Relaxed structures from a DFT study of N on Se's site in free-standing monolayer SnSe (puckered)

They can include metastable forms and reference structures, such as a clean host or a free molecule. Learned potentials proposed many of the starting structures, and made any amorphous part.

A slab (NSe49Sn50, charge +1), relaxed in HSE06:
100
Lattice="20.9809 0 0 0 22.5508 0 0 0 19" pbc="T T F"
Se 2.311 20.628 7.55
Sn 0.104 22.453 8.004
Sn 4.385 0.171 8.11
Sn 4.248 17.956 8.135
Sn 20.969 18.07 8.289
Sn 8.52 0.118 8.364
Sn 4.179 13.479 8.412
Sn 8.418 18.014 8.378
Se 6.388 20.843 8.437
Sn 16.756 0.04 8.471
Sn 4.08 4.506 8.511
Sn 20.951 4.491 8.455
Sn 8.424 4.578 8.507
Sn 12.619 4.633 8.508
Sn 4.158 8.995 8.474
Sn 8.315 9.046 8.527
Sn 20.951 9.033 8.518
Sn 8.4 13.474 8.491
Sn 20.968 13.527 8.469
Se 2.088 16.213 8.526
Sn 12.591 18.007 8.479
Sn 12.636 22.521 8.456
Se 1.984 2.578 8.572
Se 6.238 2.647 8.6
Sn 16.819 4.483 8.571
Sn 12.588 9.031 8.61
Sn 16.817 9.088 8.567
Sn 12.585 13.577 8.564
Sn 16.769 13.586 8.591
Se 6.311 16.114 8.602
Sn 16.773 18.103 8.584
Se 10.501 20.699 8.624
Se 18.848 20.742 8.582
Se 14.659 2.731 8.713
Se 10.536 2.752 8.68
Se 2.054 7.15 8.695
Se 6.248 7.109 8.709
Se 10.44 7.146 8.714
Se 14.741 7.14 8.743
Se 2.073 11.631 8.675
Se 6.276 11.633 8.671
Se 10.497 11.579 8.712
Se 18.856 11.688 8.743
Se 14.662 16.137 8.703
Se 10.463 16.153 8.679
Se 18.947 16.239 8.742
Se 14.709 20.659 8.726
Se 18.95 2.536 8.779
Se 18.839 7.183 8.763
Se 14.682 11.689 8.792
Sn 2.188 20.605 10.095
N 0.643 22.113 10.111
Se 4.072 18.741 10.738
Se 3.829 0.04 10.841
Se 0.366 18.883 10.931
Sn 1.42 1.421 10.979
Se 8.313 18.484 11.022
Se 12.565 0.365 11.115
Se 8.423 0.496 11.052
Se 0.001 4.905 11.125
Se 4.175 9.385 11.141
Se 4.172 13.936 11.07
Se 0.062 13.957 11.126
Se 12.534 18.412 11.149
Sn 6.306 20.427 11.11
Sn 19.829 21.209 11.054
Se 16.704 0.498 11.152
Se 8.265 4.784 11.207
Se 4.118 4.855 11.165
Se 12.569 5.011 11.204
Se 8.352 9.422 11.187
Se 20.966 9.418 11.189
Se 16.78 9.475 11.239
Se 8.346 13.891 11.163
Se 12.52 13.915 11.203
Sn 2.138 15.835 11.22
Se 16.703 18.296 11.23
Sn 10.555 2.284 11.339
Sn 6.482 2.487 11.253
Se 16.887 4.776 11.276
Se 12.597 9.323 11.297
Se 16.849 14.02 11.259
Sn 6.3 15.777 11.267
Sn 10.469 20.308 11.293
Sn 14.605 2.269 11.378
Sn 18.608 2.496 11.429
Sn 6.152 6.742 11.377
Sn 2.067 6.765 11.372
Sn 10.48 6.836 11.372
Sn 18.968 6.762 11.423
Sn 14.638 6.861 11.393
Sn 2.092 11.28 11.352
Sn 6.258 11.272 11.354
Sn 10.465 11.32 11.377
Sn 18.903 11.324 11.414
Sn 10.499 15.772 11.363
Sn 18.924 15.843 11.401
Sn 14.79 16.01 11.402
Sn 14.72 20.201 11.401
Sn 14.689 11.312 11.45

A slab (NSe49Sn50, net moment 1 μB), relaxed in HSE06:
100
Lattice="20.9809 0 0 0 22.5508 0 0 0 19" pbc="T T F"
Se 2.359 20.57 7.694
Sn 4.375 0.055 8.007
Sn 0.192 22.469 8.042
Sn 4.275 17.985 8.105
Sn 8.483 0.071 8.243
Sn 8.472 17.994 8.233
Sn 20.964 18.126 8.21
Sn 12.636 0.026 8.346
Sn 0.003 4.491 8.343
Sn 4.173 9.041 8.345
Sn 4.179 13.55 8.29
Sn 20.977 13.578 8.345
Sn 12.63 18.04 8.344
Se 6.4 20.741 8.329
Sn 16.784 0.096 8.374
Se 6.276 2.691 8.426
Sn 4.1 4.505 8.376
Sn 8.389 4.591 8.354
Sn 12.572 4.652 8.39
Sn 8.334 9.09 8.385
Sn 16.826 9.076 8.446
Sn 20.973 9.061 8.401
Sn 8.41 13.526 8.358
Sn 12.636 13.566 8.414
Sn 16.807 13.616 8.449
Se 6.411 16.062 8.395
Se 2.079 16.249 8.411
Se 2.017 2.579 8.502
Se 10.504 2.744 8.536
Sn 16.799 4.552 8.455
Sn 12.576 9.088 8.474
Se 10.556 11.574 8.54
Se 2.084 11.684 8.535
Se 6.278 11.7 8.518
Se 10.538 16.151 8.521
Sn 16.798 18.148 8.463
Se 10.528 20.719 8.476
Se 18.879 20.812 8.545
Se 18.944 2.59 8.606
Se 14.646 2.775 8.583
Se 14.758 7.137 8.611
Se 2.083 7.186 8.558
Se 6.254 7.157 8.559
Se 10.46 7.233 8.589
Se 18.881 7.187 8.632
Se 14.743 11.707 8.645
Se 18.885 11.709 8.6
Se 14.704 16.178 8.553
Se 18.928 16.256 8.559
Se 14.721 20.717 8.596
N 0.653 22.201 10.154
Sn 2.16 20.575 10.312
Se 4.104 0.246 10.727
Se 4.256 18.474 10.74
Se 8.364 0.444 10.916
Se 4.186 14.013 10.942
Se 8.397 18.447 10.882
Se 0.192 18.775 10.854
Se 12.539 0.416 11.001
Se 16.7 0.555 11.042
Sn 1.565 1.468 10.963
Se 0.042 4.919 11.009
Se 4.159 4.867 11.029
Se 8.313 4.878 11.03
Se 4.186 9.446 11.006
Se 8.351 9.484 11.042
Se 8.413 13.887 11.022
Se 0.056 14 10.995
Se 12.564 18.446 11.009
Sn 6.313 20.315 11.006
Sn 19.827 21.248 11.034
Sn 6.222 2.262 11.061
Se 12.52 5.033 11.073
Se 0.016 9.451 11.067
Se 16.821 9.48 11.108
Se 12.574 13.912 11.051
Se 16.874 14.058 11.112
Sn 2.135 15.907 11.098
Sn 6.305 15.864 11.067
Se 16.71 18.333 11.11
Sn 10.484 20.327 11.141
Sn 10.455 2.295 11.188
Sn 14.58 2.327 11.243
Se 16.918 4.78 11.161
Sn 2.105 6.778 11.224
Sn 6.199 6.761 11.223
Sn 10.368 6.823 11.249
Se 12.67 9.367 11.156
Sn 2.105 11.332 11.207
Sn 6.263 11.337 11.197
Sn 10.47 11.386 11.202
Sn 10.539 15.761 11.203
Sn 18.945 15.907 11.222
Sn 14.822 16.029 11.249
Sn 18.626 2.54 11.258
Sn 18.984 6.765 11.288
Sn 14.54 6.942 11.254
Sn 14.725 11.331 11.306
Sn 18.923 11.35 11.266
Sn 14.727 20.244 11.26

A slab (NSe49Sn50, charge -1), relaxed in HSE06:
100
Lattice="20.9809 0 0 0 22.5508 0 0 0 19" pbc="T T F"
Sn 20.951 0.104 7.972
Sn 16.782 22.502 8.012
Sn 4.2 0.033 8.052
Sn 12.611 0.044 8.117
Sn 8.408 0.063 8.115
Se 18.874 2.71 8.065
Sn 0.035 4.515 8.057
Sn 12.601 4.565 8.142
Sn 16.784 4.588 8.082
Sn 8.399 13.528 8.139
Sn 0.012 13.6 8.142
Sn 4.206 13.57 8.148
Sn 12.586 18.04 8.114
Sn 0.038 18.13 8.059
Sn 4.221 18.092 8.093
Sn 8.412 18.084 8.133
Sn 4.118 4.486 8.241
Sn 8.376 4.581 8.173
Sn 4.197 9.05 8.168
Sn 0.01 9.076 8.156
Sn 8.38 9.054 8.19
Sn 12.598 9.086 8.183
Sn 16.805 9.086 8.162
Sn 12.603 13.595 8.176
Sn 16.801 13.63 8.167
Sn 16.815 18.119 8.192
Se 6.277 2.7 8.325
Se 10.493 2.704 8.31
Se 14.701 2.694 8.262
Se 2.094 7.201 8.341
Se 14.701 7.211 8.341
Se 18.898 7.202 8.321
Se 2.108 11.708 8.328
Se 6.286 11.674 8.349
Se 10.474 11.655 8.317
Se 14.721 11.732 8.347
Se 18.892 11.731 8.334
Se 2.136 16.217 8.268
Se 6.308 16.219 8.314
Se 10.475 16.178 8.322
Se 14.664 16.178 8.291
Se 18.932 16.242 8.296
Se 2.116 20.747 8.284
Se 6.325 20.723 8.268
Se 10.499 20.745 8.296
Se 14.668 20.676 8.278
Se 18.873 20.681 8.299
Se 2.012 2.571 8.424
Se 6.262 7.147 8.363
Se 10.505 7.198 8.358
N 20.719 0.429 10.092
Sn 19.16 2.012 10.65
Se 4.161 0.356 10.707
Se 16.846 0.378 10.657
Se -0.001 4.878 10.73
Se 0.078 18.567 10.689
Se 8.386 0.44 10.776
Se 12.624 0.45 10.768
Se 8.392 4.927 10.837
Se 12.62 4.918 10.81
Se 16.82 4.892 10.753
Se 4.184 9.434 10.829
Se 8.393 9.428 10.841
Se -0.001 9.467 10.816
Se 12.619 9.476 10.839
Se 16.805 9.466 10.82
Se 8.384 13.931 10.799
Se 12.564 13.915 10.816
Se 0.03 13.991 10.794
Se 4.199 13.983 10.804
Se 16.84 14.051 10.821
Se 16.72 18.339 10.833
Se 4.242 18.483 10.767
Se 8.406 18.501 10.783
Se 12.573 18.457 10.772
Sn 1.461 1.583 10.907
Sn 14.774 2.297 10.916
Se 4.168 4.897 10.88
Sn 2.098 15.89 10.937
Sn 2.207 20.295 10.929
Sn 6.323 20.416 10.937
Sn 19.597 21.163 10.855
Sn 6.202 2.262 10.973
Sn 10.517 2.3 10.966
Sn 18.92 6.746 10.972
Sn 2.066 6.752 10.995
Sn 6.253 6.782 11.028
Sn 10.496 6.792 11.013
Sn 14.748 6.773 10.993
Sn 2.1 11.332 10.992
Sn 6.3 11.29 11.012
Sn 18.897 11.346 10.993
Sn 10.524 11.363 10.988
Sn 14.706 11.356 11.006
Sn 6.318 15.814 10.973
Sn 10.524 15.783 10.987
Sn 18.927 15.928 10.962
Sn 14.807 16.013 10.979
Sn 14.753 20.257 10.953
Sn 10.506 20.357 10.959

A slab (NSe49Sn50, charge -1), relaxed in HSE06:
100
Lattice="20.9809 0 0 0 22.5508 0 0 0 19" pbc="T T F"
Sn 20.944 0.093 7.977
Sn 16.771 22.489 8.015
Sn 4.196 0.022 8.053
Sn 8.402 0.049 8.119
Sn 12.604 0.029 8.121
Se 18.867 2.695 8.065
Sn 0.03 4.499 8.055
Sn 12.594 4.554 8.137
Sn 16.778 4.576 8.078
Sn 8.39 13.523 8.143
Sn 0.006 13.59 8.145
Sn 4.198 13.563 8.15
Sn 12.579 18.03 8.118
Sn 0.031 18.124 8.067
Sn 4.211 18.088 8.102
Sn 8.403 18.075 8.139
Sn 4.113 4.472 8.237
Sn 8.37 4.568 8.168
Sn 4.189 9.037 8.164
Sn 8.372 9.045 8.186
Sn 0.003 9.065 8.153
Sn 12.59 9.079 8.179
Sn 16.8 9.077 8.159
Sn 12.596 13.59 8.178
Sn 16.794 13.623 8.168
Sn 16.811 18.107 8.196
Se 6.271 2.688 8.324
Se 10.487 2.692 8.308
Se 14.694 2.683 8.263
Se 2.086 7.189 8.336
Se 14.693 7.203 8.335
Se 18.892 7.191 8.317
Se 10.464 11.649 8.317
Se 2.101 11.697 8.329
Se 6.278 11.667 8.348
Se 14.716 11.724 8.346
Se 18.885 11.722 8.333
Se 2.126 16.21 8.277
Se 6.296 16.211 8.321
Se 10.467 16.167 8.327
Se 14.658 16.167 8.293
Se 18.928 16.233 8.301
Se 2.11 20.739 8.288
Se 6.32 20.71 8.274
Se 10.492 20.731 8.3
Se 14.659 20.661 8.284
Se 18.862 20.671 8.314
Se 2.007 2.557 8.423
Se 6.254 7.135 8.357
Se 10.497 7.191 8.353
N 20.715 0.423 10.097
Se 4.158 0.348 10.707
Se 16.835 0.371 10.659
Sn 19.149 2.007 10.651
Se 16.813 4.884 10.747
Se 20.974 4.866 10.728
Se 0.069 18.564 10.698
Se 8.38 0.432 10.78
Se 12.616 0.44 10.771
Se 8.386 4.919 10.831
Se 12.612 4.911 10.804
Se 4.177 9.421 10.824
Se 8.384 9.417 10.836
Se 12.61 9.466 10.835
Se 16.797 9.454 10.817
Se 20.973 9.456 10.814
Se 8.375 13.92 10.804
Se 12.558 13.904 10.818
Se 0.024 13.977 10.797
Se 4.191 13.971 10.806
Se 16.834 14.038 10.824
Se 16.708 18.321 10.839
Se 12.565 18.444 10.777
Se 4.232 18.478 10.778
Se 8.398 18.488 10.79
Sn 1.456 1.573 10.91
Sn 14.766 2.29 10.918
Se 4.161 4.887 10.875
Sn 2.092 15.876 10.944
Sn 2.198 20.289 10.934
Sn 6.315 20.409 10.944
Sn 19.594 21.164 10.867
Sn 6.196 2.253 10.973
Sn 10.511 2.291 10.966
Sn 2.059 6.739 10.99
Sn 18.913 6.736 10.969
Sn 6.247 6.772 11.023
Sn 10.488 6.784 11.009
Sn 14.74 6.766 10.987
Sn 2.093 11.319 10.991
Sn 6.292 11.277 11.011
Sn 14.698 11.345 11.004
Sn 18.89 11.334 10.993
Sn 10.516 11.355 10.988
Sn 6.31 15.804 10.979
Sn 10.518 15.771 10.992
Sn 18.921 15.912 10.967
Sn 14.801 16.001 10.981
Sn 14.742 20.243 10.958
Sn 10.497 20.344 10.964

A slab (NSe49Sn50, charge -2, net moment 1 μB), relaxed in HSE06:
100
Lattice="20.9809 0 0 0 22.5508 0 0 0 19" pbc="T T F"
Sn 20.976 4.529 8.009
Sn 4.145 22.528 8.03
Sn 16.831 22.537 8.041
Sn 8.381 0.001 8.08
Sn 12.612 0.006 8.084
Sn 20.974 0.208 8.14
Se 2.119 2.673 8.144
Se 18.853 2.668 8.136
Sn 4.163 4.539 8.078
Sn 8.366 4.515 8.101
Sn 12.627 4.52 8.107
Sn 16.816 4.545 8.082
Sn 4.179 9.071 8.146
Sn 20.976 9.076 8.143
Sn 8.371 18.065 8.141
Sn 12.619 18.068 8.147
Sn 20.974 18.087 8.115
Se 6.277 2.635 8.221
Se 14.707 2.63 8.229
Se 10.495 2.658 8.231
Sn 8.39 9.052 8.151
Sn 12.602 9.056 8.155
Sn 16.801 9.078 8.153
Sn 4.18 13.577 8.167
Sn 8.385 13.592 8.179
Sn 12.606 13.597 8.184
Sn 16.798 13.584 8.175
Sn 20.976 13.591 8.175
Sn 4.135 18.119 8.157
Sn 16.845 18.128 8.166
Se 6.306 20.648 8.219
Se 14.678 20.643 8.226
Se 2.097 7.173 8.268
Se 6.301 7.195 8.292
Se 10.494 7.171 8.291
Se 14.683 7.19 8.3
Se 18.88 7.171 8.269
Se 2.093 11.676 8.322
Se 6.297 11.689 8.323
Se 10.494 11.733 8.332
Se 14.687 11.685 8.331
Se 18.884 11.672 8.325
Se 2.095 16.165 8.307
Se 6.255 16.217 8.33
Se 10.493 16.175 8.309
Se 14.73 16.212 8.338
Se 18.882 16.162 8.312
Se 2.062 20.673 8.277
Se 10.494 20.69 8.255
Se 18.913 20.672 8.281
N 20.975 0.767 10.158
Se 4.186 0.306 10.67
Se 16.794 0.305 10.683
Se 8.382 0.387 10.734
Se 12.595 0.389 10.738
Se 0.001 4.858 10.691
Se 4.205 4.88 10.743
Se 16.785 4.881 10.749
Sn 1.659 1.918 10.772
Sn 19.31 1.922 10.768
Se 8.387 4.86 10.762
Se 12.591 4.863 10.768
Se 0.004 9.423 10.806
Se 4.209 9.407 10.811
Se 8.413 9.412 10.812
Se 12.567 9.414 10.816
Se 16.775 9.412 10.818
Se 0.004 13.949 10.835
Se 4.208 13.934 10.825
Se 8.386 13.95 10.84
Se 16.777 13.939 10.834
Se 12.591 13.953 10.845
Se 0.002 18.416 10.768
Se 8.39 18.444 10.791
Se 12.587 18.447 10.796
Se 4.155 18.508 10.822
Se 16.83 18.514 10.832
Sn 6.221 2.248 10.874
Sn 14.755 2.239 10.882
Sn 10.485 2.303 10.89
Sn 2.103 6.717 10.917
Sn 18.888 6.715 10.919
Sn 6.276 6.76 10.945
Sn 10.485 6.772 10.941
Sn 2.081 20.348 10.924
Sn 10.485 20.347 10.922
Sn 18.908 20.349 10.928
Sn 6.273 20.428 10.896
Sn 14.705 20.421 10.903
Sn 14.705 6.75 10.952
Sn 2.119 11.284 10.978
Sn 6.319 11.312 10.977
Sn 10.486 11.328 10.986
Sn 14.659 11.305 10.985
Sn 18.875 11.28 10.982
Sn 2.112 15.826 10.969
Sn 6.316 15.845 10.984
Sn 14.663 15.838 10.991
Sn 18.88 15.821 10.975
Sn 10.484 15.901 10.97

A slab (NSe49Sn50, charge +1), relaxed in rev-vdW-DF2:
100
Lattice="21.3365 0 0 0 21.9672 0 0 0 19" pbc="T T F"
Se 2.321 20.027 7.587
Sn 0.142 21.946 8.045
Sn 4.428 0.202 8.12
Sn 4.332 17.558 8.127
Sn 21.328 17.642 8.226
Sn 8.619 0.146 8.365
Sn 21.331 4.463 8.449
Sn 4.272 13.211 8.386
Sn 21.328 13.248 8.431
Se 2.131 15.73 8.422
Sn 8.602 17.66 8.37
Se 6.447 20.206 8.389
Sn 12.842 0.091 8.47
Sn 17.09 0.103 8.452
Se 2.046 2.509 8.533
Se 6.373 2.545 8.501
Sn 4.177 4.48 8.502
Sn 8.568 4.535 8.518
Sn 12.832 4.538 8.509
Sn 4.253 8.845 8.481
Sn 8.485 8.889 8.527
Sn 21.319 8.871 8.511
Sn 8.564 13.231 8.501
Sn 12.838 13.329 8.549
Se 6.458 15.665 8.461
Sn 12.84 17.652 8.476
Sn 17.096 17.746 8.528
Se 10.687 20.13 8.541
Se 10.689 2.608 8.603
Se 14.93 2.599 8.639
Sn 17.111 4.453 8.583
Se 2.109 6.933 8.61
Se 6.369 6.9 8.642
Sn 12.81 8.898 8.628
Sn 17.104 8.908 8.553
Se 2.119 11.307 8.573
Se 6.414 11.316 8.588
Se 10.702 11.269 8.642
Se 19.174 11.34 8.636
Sn 17.066 13.305 8.566
Se 10.666 15.728 8.593
Se 14.944 15.717 8.627
Se 19.243 15.755 8.571
Se 14.95 20.12 8.608
Se 19.21 20.155 8.551
Se 19.283 2.444 8.698
Se 10.65 6.934 8.653
Se 14.98 6.908 8.678
Se 19.163 6.958 8.678
Se 14.933 11.35 8.703
Sn 2.21 20.04 10.187
N 0.653 21.574 10.188
Se 4.151 18.11 10.818
Se 3.961 0.089 10.891
Se 0.311 18.248 10.95
Sn 1.501 1.492 11.038
Se 8.523 0.387 11.094
Se 0.035 13.574 11.135
Se 4.265 13.562 11.091
Se 8.475 17.96 11.074
Sn 6.419 19.922 11.108
Sn 20.137 20.643 11.084
Se 12.775 0.324 11.178
Se 17.019 0.4 11.173
Sn 6.477 2.394 11.196
Se 4.212 4.683 11.201
Se 12.773 4.801 11.245
Se 21.334 4.756 11.163
Se 0.003 9.15 11.223
Se 4.256 9.134 11.191
Se 8.515 9.156 11.231
Se 8.502 13.547 11.219
Se 12.759 13.55 11.241
Sn 2.181 15.499 11.164
Sn 6.416 15.496 11.169
Se 12.786 17.931 11.191
Se 17.057 17.882 11.217
Sn 10.691 2.278 11.311
Se 8.416 4.634 11.252
Se 17.178 4.622 11.331
Sn 2.12 6.642 11.335
Se 17.062 9.196 11.271
Sn 2.14 11.086 11.296
Sn 6.392 11.065 11.319
Se 17.158 13.626 11.282
Sn 10.713 15.481 11.322
Sn 19.241 15.54 11.283
Sn 15.006 19.819 11.331
Sn 10.677 19.88 11.259
Sn 14.911 2.262 11.353
Sn 19.01 2.418 11.384
Sn 6.268 6.638 11.362
Sn 10.654 6.703 11.356
Sn 14.878 6.734 11.372
Sn 19.3 6.674 11.392
Se 12.826 9.074 11.358
Sn 10.658 11.128 11.354
Sn 14.963 11.106 11.413
Sn 19.231 11.106 11.359
Sn 15.062 15.665 11.364

A slab (NSe49Sn50, net moment 1 μB), relaxed in rev-vdW-DF2:
100
Lattice="21.3365 0 0 0 21.9672 0 0 0 19" pbc="T T F"
Sn 0 4.451 8.042
Sn 4.243 0.074 8.084
Sn 17.093 0.074 8.086
Se 2.156 2.542 8.097
Se 19.18 2.543 8.099
Sn 4.242 4.454 8.143
Sn 17.095 4.455 8.147
Sn 0.001 8.862 8.112
Sn 4.274 8.875 8.123
Sn 8.53 8.865 8.149
Sn 17.063 8.875 8.125
Sn -0.001 13.269 8.11
Sn 4.282 13.271 8.118
Sn 8.543 13.301 8.141
Sn 12.793 13.301 8.143
Sn 17.055 13.27 8.118
Sn -0.002 17.653 8.077
Sn 8.519 17.682 8.149
Sn 12.817 17.681 8.148
Sn 8.531 0.092 8.152
Sn 12.807 0.092 8.153
Sn -0.002 0.217 8.239
Se 6.394 2.525 8.209
Se 10.668 2.533 8.226
Se 14.943 2.525 8.209
Sn 8.523 4.477 8.162
Sn 12.815 4.476 8.163
Se 2.141 6.94 8.197
Se 6.414 6.938 8.233
Se 10.669 6.918 8.243
Se 14.924 6.937 8.235
Se 19.196 6.939 8.196
Sn 12.807 8.864 8.15
Se 2.14 11.332 8.195
Se 6.414 11.33 8.222
Se 14.922 11.329 8.223
Se 19.196 11.331 8.196
Se 10.668 11.368 8.233
Se 2.137 15.712 8.197
Se 10.668 15.717 8.217
Se 19.198 15.711 8.199
Se 6.364 15.761 8.236
Se 14.972 15.76 8.237
Sn 4.226 17.718 8.162
Sn 17.109 17.716 8.161
Se 2.102 20.122 8.218
Se 6.41 20.089 8.187
Se 10.669 20.118 8.223
Se 14.926 20.089 8.19
Se 19.232 20.121 8.222
N -0.002 0.713 10.303
Se 4.258 0.275 10.783
Se 17.078 0.275 10.785
Sn 1.7 1.934 10.827
Sn 19.636 1.932 10.83
Se 0.002 4.692 10.774
Se 4.252 4.707 10.849
Se 0.001 9.125 10.828
Se 4.268 9.12 10.843
Se 17.069 9.118 10.845
Se 0 13.515 10.832
Se 4.271 13.521 10.838
Se 17.065 13.521 10.838
Se 0 17.878 10.791
Se 8.52 0.346 10.859
Se 12.817 0.346 10.86
Sn 6.327 2.259 10.928
Sn 10.669 2.286 10.946
Sn 15.01 2.258 10.928
Se 8.524 4.711 10.872
Se 12.813 4.71 10.874
Se 17.089 4.704 10.852
Sn 2.127 6.617 10.911
Sn 19.213 6.617 10.91
Se 8.549 9.132 10.862
Se 12.788 9.132 10.863
Sn 2.134 11.058 10.903
Sn 6.402 11.072 10.93
Sn 10.668 11.067 10.938
Sn 14.935 11.071 10.931
Sn 19.203 11.057 10.904
Se 8.522 13.554 10.862
Se 12.815 13.553 10.863
Sn 2.124 15.465 10.909
Sn 6.409 15.47 10.936
Sn 10.668 15.538 10.932
Sn 14.927 15.47 10.937
Sn 19.211 15.464 10.911
Se 8.527 17.928 10.857
Se 12.808 17.927 10.856
Se 4.183 17.989 10.885
Se 17.151 17.987 10.883
Sn 2.085 19.884 10.925
Sn 6.339 19.94 10.918
Sn 10.667 19.854 10.943
Sn 14.994 19.937 10.92
Sn 19.248 19.882 10.928
Sn 6.346 6.633 10.952
Sn 14.994 6.631 10.953
Sn 10.669 6.654 10.958

A slab (NSe49Sn50, charge -1), relaxed in rev-vdW-DF2:
100
Lattice="21.3365 0 0 0 21.9672 0 0 0 19" pbc="T T F"
Sn 4.248 0.046 8.029
Sn 17.088 0.047 8.029
Sn -0.002 4.437 8.008
Sn 8.533 0.072 8.107
Sn 12.804 0.072 8.107
Sn 21.334 0.179 8.099
Se 2.167 2.558 8.066
Se 19.168 2.557 8.066
Sn 4.243 4.45 8.084
Sn 17.092 4.449 8.088
Sn 8.521 4.466 8.123
Sn 12.815 4.466 8.124
Sn 0 8.859 8.121
Sn 4.275 8.867 8.142
Sn 17.061 8.869 8.143
Sn 0 13.255 8.142
Sn -0.001 17.636 8.074
Sn 17.11 17.694 8.145
Se 6.398 2.52 8.175
Se 10.669 2.538 8.2
Se 14.938 2.519 8.176
Se 2.137 6.939 8.196
Se 19.198 6.941 8.194
Se 6.42 6.952 8.247
Se 14.918 6.952 8.248
Sn 8.535 8.866 8.164
Sn 12.803 8.866 8.165
Se 2.141 11.33 8.24
Se 19.195 11.329 8.241
Sn 4.282 13.261 8.154
Sn 8.54 13.292 8.184
Sn 12.797 13.292 8.184
Sn 17.055 13.262 8.155
Se 2.134 15.704 8.224
Se 19.201 15.704 8.224
Sn 4.224 17.695 8.15
Sn 8.52 17.658 8.154
Sn 12.816 17.659 8.151
Se 2.116 20.102 8.196
Se 6.416 20.081 8.171
Se 10.669 20.104 8.217
Se 14.921 20.082 8.172
Se 19.218 20.1 8.192
Se 10.669 6.922 8.251
Se 6.411 11.327 8.264
Se 14.925 11.328 8.265
Se 10.669 11.371 8.288
Se 6.368 15.747 8.275
Se 10.668 15.705 8.252
Se 14.967 15.746 8.275
N -0.002 0.666 10.174
Se 4.262 0.271 10.726
Se 17.076 0.271 10.726
Se -0.001 4.668 10.74
Se 8.521 0.343 10.813
Se 12.815 0.342 10.814
Sn 1.684 1.88 10.753
Sn 19.653 1.881 10.754
Se 4.254 4.694 10.797
Se 8.523 4.701 10.835
Se 12.813 4.701 10.836
Se 17.084 4.694 10.801
Se 0.001 9.117 10.832
Se -0.001 17.889 10.78
Sn 6.325 2.249 10.882
Sn 15.01 2.245 10.883
Sn 10.667 2.273 10.911
Sn 2.123 6.582 10.901
Sn 19.213 6.586 10.899
Se 4.264 9.11 10.856
Se 8.549 9.13 10.874
Se 12.788 9.129 10.875
Se 17.072 9.109 10.858
Sn 2.131 11.038 10.949
Sn 19.207 11.038 10.95
Se 0 13.519 10.853
Se 4.267 13.525 10.863
Se 17.069 13.526 10.864
Se 8.517 13.555 10.896
Se 12.819 13.556 10.897
Sn 2.126 15.458 10.937
Sn 19.21 15.458 10.938
Se 8.528 17.928 10.854
Se 12.809 17.929 10.852
Se 4.178 17.997 10.867
Se 17.156 17.997 10.863
Sn 2.077 19.891 10.894
Sn 6.338 19.929 10.897
Sn 10.668 19.851 10.933
Sn 14.998 19.928 10.897
Sn 19.258 19.889 10.891
Sn 6.343 6.611 10.954
Sn 10.669 6.63 10.954
Sn 14.994 6.612 10.955
Sn 6.4 11.048 10.97
Sn 14.936 11.047 10.971
Sn 10.668 11.053 10.992
Sn 6.406 15.465 10.978
Sn 10.668 15.522 10.966
Sn 14.93 15.466 10.977

A slab (NSe49Sn50, charge -2, net moment 1 μB), relaxed in rev-vdW-DF2:
100
Lattice="21.3365 0 0 0 21.9672 0 0 0 19" pbc="T T F"
Sn 21.281 0.174 7.933
Se 19.141 2.61 7.866
Sn 17.008 4.488 7.929
Sn 21.33 4.496 7.869
Sn 12.81 4.447 8.01
Sn 4.252 4.45 8.015
Sn 8.529 4.45 8.029
Se 2.138 6.954 8.023
Se 19.195 6.962 8.028
Sn 4.301 8.878 7.985
Sn 8.543 8.881 7.987
Sn 12.771 8.876 8.001
Sn 17.046 8.901 8.005
Sn 21.334 8.904 7.985
Se 6.436 11.298 8.048
Sn 4.281 13.291 8.026
Sn 8.549 13.269 8.022
Sn 4.218 0.04 8.055
Sn 8.523 0.073 8.084
Sn 12.846 0.071 8.107
Se 2.11 2.549 8.062
Se 6.386 2.503 8.114
Se 10.663 2.498 8.12
Se 14.955 2.481 8.113
Se 6.393 6.913 8.08
Se 10.683 6.893 8.07
Se 14.913 6.95 8.07
Se 2.131 11.342 8.087
Se 10.675 11.325 8.066
Se 19.193 11.343 8.105
Se 14.945 11.352 8.107
Sn 0.005 13.3 8.074
Sn 12.813 13.308 8.063
Sn 17.062 13.318 8.083
Se 6.399 15.725 8.119
Se 10.677 15.738 8.146
Sn 4.255 17.649 8.107
Sn 8.546 17.68 8.096
Sn 12.837 17.686 8.121
Sn 17.18 21.942 8.113
Se 2.158 15.681 8.152
Se 19.218 15.722 8.213
Se 14.983 15.764 8.183
Sn 17.141 17.725 8.233
Sn 21.329 17.707 8.162
Se 6.383 20.092 8.161
Se 10.672 20.108 8.171
Se 14.957 20.078 8.21
Se 2.058 20.139 8.302
Se 19.364 20.139 8.706
N 21.17 0.774 10.034
Sn 19.465 2.177 10.561
Se 0.002 4.735 10.589
Se 17.075 4.736 10.637
Se 4.205 0.312 10.736
Sn 1.608 1.95 10.693
Se 4.254 4.722 10.707
Se 8.521 4.73 10.724
Se 12.801 4.73 10.702
Sn 2.148 6.658 10.728
Sn 19.185 6.659 10.73
Se 0.005 9.131 10.693
Se 4.264 9.112 10.692
Se 8.561 9.104 10.672
Se 12.798 9.133 10.703
Se 17.063 9.119 10.713
Se 4.35 13.425 10.717
Se 8.541 13.493 10.726
Se 12.781 13.489 10.749
Se 8.514 0.347 10.783
Se 17.109 0.349 10.765
Se 12.805 0.352 10.8
Sn 6.288 2.255 10.825
Sn 10.68 2.279 10.837
Sn 15.035 2.26 10.833
Sn 6.372 6.662 10.797
Sn 10.651 6.677 10.785
Sn 14.949 6.655 10.78
Sn 2.145 11.076 10.794
Sn 6.394 11.096 10.768
Sn 10.672 11.102 10.788
Sn 14.916 11.077 10.811
Sn 19.21 11.073 10.81
Se -0.002 13.476 10.785
Se 17.076 13.515 10.792
Sn 10.693 15.428 10.849
Sn 6.364 15.46 10.831
Se 4.279 17.838 10.824
Se 8.522 17.928 10.797
Se 12.807 17.925 10.826
Sn 2.088 15.521 10.883
Sn 19.221 15.459 10.917
Sn 15.054 15.61 10.914
Se 0.136 17.677 10.854
Se 17.035 17.819 10.913
Sn 15.051 19.832 10.929
Sn 6.35 19.875 10.874
Sn 10.666 19.869 10.882
Sn 2.038 19.778 10.981
Sn 20.421 20.952 11.134
